Relaxed surfaces of K2N2O5 (P21/m)

Miller indices refer to the conventional cell with roughly a = 9.0 Å, b = 5.3 Å, c = 6.3 Å, beta = 90.5°. A slab's termination, or an adsorbate's site, needn't be the most stable one. Unless it was free, the lattice is the bulk crystal's, which may come from another functional.

A (100) slab (8 K, 8 N and 20 O atoms), relaxed in r2SCAN:
36
Lattice="5.5092 0 0 0 6.3928 0 0 0 31.3337" pbc="T T F"
O 4.132 0.761 7.837
K 1.377 1.87 7.984
N 4.132 0.596 9.069
O 3.069 3.625 9.061
O 5.195 3.625 9.061
O 3.047 0.527 9.704
O 5.216 0.527 9.704
N 4.132 3.692 9.722
K 1.377 4.992 10.718
K 4.132 1.746 12.077
O 0.293 6.196 13.031
O 2.462 6.196 13.031
N 1.377 3.103 13.142
N 1.377 6.159 13.664
O 0.315 3.047 13.811
O 2.439 3.047 13.811
O 1.377 6.056 14.907
K 4.132 4.966 14.989
K 1.377 2.112 16.345
O 4.132 1.022 16.427
O 3.07 4.031 17.523
O 5.194 4.031 17.523
N 4.132 0.919 17.67
N 4.132 3.975 18.191
O 3.047 0.882 18.303
O 5.217 0.882 18.303
K 1.377 5.332 19.257
K 4.132 2.087 20.616
O 0.293 0.158 21.629
O 2.462 0.158 21.629
N 1.377 3.387 21.612
N 1.377 0.09 22.265
O 0.314 3.454 22.273
O 2.441 3.454 22.273
K 4.132 5.208 23.35
O 1.377 6.317 23.497
